Relaxed structures: Pnma GdScO3(001) on P4mm BaTiO3(110)

1 cell of GdScO3(001) on 2 of BaTiO3(110), with [100] along [1-10]; the film is strained by +2.1% and −2.0% in the plane and +0.2% along its normal. The learned potential PET-MAD placed the film on the substrate, for up to three pairs of terminations. DFT then relaxed up to 6 Å on each side of the interface, with the rest of the substrate held and the rest of the film rigid, and the same atoms of each slab alone.

The interface (14 Ba, 14 Gd, 84 O, 14 Sc and 14 Ti atoms), relaxed in r2SCAN+rVV10:
140
Lattice="0 5.6231 0 -8.0758 0 0 0 0 51.2" pbc="T T F"
O -6.103 1.396 6.644
O -2.065 1.396 6.644
Ba -4.04 5.618 7.665
Ba -0.002 5.618 7.665
O -4.111 2.929 7.827
O -0.073 2.929 7.827
Ti -6.017 2.592 7.908
Ti -1.979 2.592 7.908
O -6.12 4.353 9.151
O -2.082 4.353 9.151
O -6.091 1.456 9.314
O -2.053 1.456 9.314
Ti -5.972 5.542 10.62
Ti -1.935 5.542 10.62
O -4.129 5.612 10.618
O -0.091 5.612 10.618
Ba -8.06 2.79 10.664
Ba -4.022 2.79 10.664
O -6.101 1.406 12.046
O -2.063 1.406 12.046
O -6.101 4.217 12.046
O -2.063 4.217 12.046
Ba -8.063 0 13.452
Ba -4.025 0 13.452
Ti -5.989 2.812 13.452
O -4.123 2.812 13.452
Ti -1.951 2.812 13.452
O -0.085 2.812 13.452
O -6.101 1.406 14.858
O -2.063 1.406 14.858
O -6.101 4.217 14.858
O -2.063 4.217 14.858
Ti -5.989 0 16.264
O -4.123 0 16.264
Ti -1.951 0 16.264
O -0.085 0 16.264
Ba -8.063 2.812 16.264
Ba -4.025 2.812 16.264
O -6.101 1.406 17.669
O -2.063 1.406 17.669
O -6.101 4.217 17.669
O -2.063 4.217 17.669
Ba -8.063 0 19.075
Ba -4.025 0 19.075
Ti -5.989 2.812 19.075
O -4.123 2.812 19.075
Ti -1.951 2.812 19.075
O -0.085 2.812 19.075
O -6.109 1.401 20.469
O -2.061 1.401 20.47
O -6.109 4.209 20.488
O -2.06 4.209 20.491
Ti -5.97 0.013 21.889
Ti -1.952 0.012 21.885
O -0.096 0.002 21.91
Ba -8.056 2.814 21.866
Ba -4.028 2.826 21.893
O -4.124 5.621 21.852
O -2.108 1.425 23.249
O -6.045 1.423 23.255
O -6.061 4.245 23.335
O -2.101 4.247 23.338
Ba -4.035 0.036 24.65
O -0.051 2.79 24.595
Ti -1.908 2.787 24.718
Ba -0.003 5.57 24.658
Ti -6.069 2.794 24.75
O -4.124 2.859 24.961
O -6.276 1.381 25.963
O -1.906 1.376 25.96
O -6.37 3.966 26.297
O -1.776 3.956 26.313
O -4.059 5.28 27.23
Gd -0.011 2.603 27.323
Gd -4.021 3.01 27.301
Sc -6.044 0.062 27.593
Sc -2.062 0.055 27.593
O -0.019 0.384 27.985
O -5.516 1.849 28.543
O -2.581 1.829 28.56
O -2.345 4.748 29.349
O -5.774 4.772 29.355
O -0.014 3.165 29.456
Gd -4.049 0.429 30.115
Sc -6.065 2.924 30.227
Sc -2.036 2.914 30.235
Gd -0.01 5.375 30.324
O -4.056 2.638 30.884
O -1.475 1.231 31.308
O -6.637 1.257 31.319
O -1.472 3.998 31.903
O -6.635 4.053 31.874
O -4.042 5.414 32.267
Gd -0.019 2.593 32.839
Sc -6.075 0.106 32.957
Sc -2.037 0.105 32.958
Gd -4.059 3.243 33.075
O -0.037 0.416 33.645
O -5.519 1.782 34.042
O -2.608 1.835 34.013
O -5.519 4.594 34.603
O -2.607 4.647 34.632
O -0.036 3.227 34.999
Gd -4.057 0.432 35.57
Sc -6.077 2.918 35.687
Sc -2.039 2.919 35.686
Gd -0.018 5.404 35.805
O -4.043 2.604 36.376
O -1.474 1.186 36.741
O -6.635 1.242 36.771
O -6.635 4.053 37.335
O -1.472 3.998 37.364
O -4.042 5.414 37.728
Gd -0.019 2.593 38.299
Sc -6.075 0.106 38.417
Sc -2.037 0.105 38.419
Gd -4.059 3.243 38.536
O -0.037 0.416 39.106
O -5.519 1.782 39.502
O -2.608 1.835 39.474
O -5.468 4.608 40.044
O -2.641 4.635 40.063
O -0.024 3.244 40.413
Gd -4.063 0.455 40.998
Sc -6.105 2.958 41.12
Sc -2.024 2.96 41.118
Gd -0.036 5.398 41.288
O -4.065 2.592 41.797
O -6.601 1.218 42.108
O -1.562 1.203 42.094
O -6.663 4.129 42.723
O -1.464 4.12 42.729
O -4.067 5.378 43.533
Sc -6.144 0.309 43.828
Sc -1.987 0.308 43.83
Gd -0.021 2.657 43.778
Gd -4.063 3.096 43.882
O -0.029 0.409 44.347
O -5.894 2.171 44.597
O -2.232 2.168 44.597

The strained slab of Pnma GdScO3(001) alone (14 Gd, 42 O and 14 Sc atoms), relaxed in r2SCAN+rVV10:
70
Lattice="0 5.6231 0 -8.0758 0 0 0 0 32" pbc="T T F"
O -6.252 3.696 7.032
O -1.852 3.696 7.035
O -4.051 5.466 7.352
Gd -0.014 2.738 7.773
Gd -4.053 3.184 7.846
Sc -6.018 5.542 7.834
Sc -2.083 5.54 7.838
O -0.013 0.423 8.136
O -5.534 1.719 8.928
O -2.575 1.719 8.926
O -5.609 4.636 9.56
O -2.486 4.636 9.568
O -0.015 3.205 9.89
Gd -4.049 0.434 10.39
Sc -6.053 2.885 10.556
Sc -2.054 2.879 10.559
Gd -0.011 5.395 10.645
O -4.056 2.628 11.218
O -6.65 1.228 11.632
O -1.467 1.203 11.617
O -1.473 4.002 12.218
O -6.637 4.058 12.189
O -4.044 5.418 12.582
Gd -0.02 2.597 13.154
Sc -6.077 0.111 13.272
Sc -2.038 0.11 13.273
Gd -4.06 3.247 13.39
O -0.038 0.421 13.96
O -2.609 1.839 14.328
O -5.521 1.787 14.357
O -5.521 4.598 14.918
O -2.608 4.652 14.947
O -0.038 3.232 15.314
Gd -4.058 0.436 15.885
Sc -6.078 2.922 16.003
Sc -2.041 2.923 16.002
Gd -0.02 5.409 16.12
O -4.045 2.608 16.691
O -6.637 1.246 17.086
O -1.475 1.191 17.056
O -1.473 4.002 17.679
O -6.637 4.058 17.65
O -4.044 5.418 18.043
Gd -0.02 2.597 18.614
Sc -6.077 0.111 18.733
Sc -2.038 0.11 18.734
Gd -4.06 3.247 18.851
O -0.038 0.421 19.421
O -5.521 1.787 19.818
O -2.609 1.839 19.789
O -5.469 4.613 20.359
O -2.642 4.639 20.378
O -0.025 3.249 20.728
Gd -4.064 0.459 21.313
Sc -6.106 2.962 21.435
Sc -2.026 2.965 21.433
Gd -0.037 5.403 21.603
O -4.067 2.596 22.112
O -6.602 1.222 22.423
O -1.563 1.208 22.41
O -6.664 4.133 23.038
O -1.465 4.124 23.044
O -4.068 5.383 23.848
Sc -6.146 0.313 24.143
Sc -1.988 0.312 24.145
Gd -0.023 2.661 24.093
Gd -4.065 3.101 24.197
O -0.031 0.414 24.662
O -5.895 2.175 24.913
O -2.233 2.172 24.912
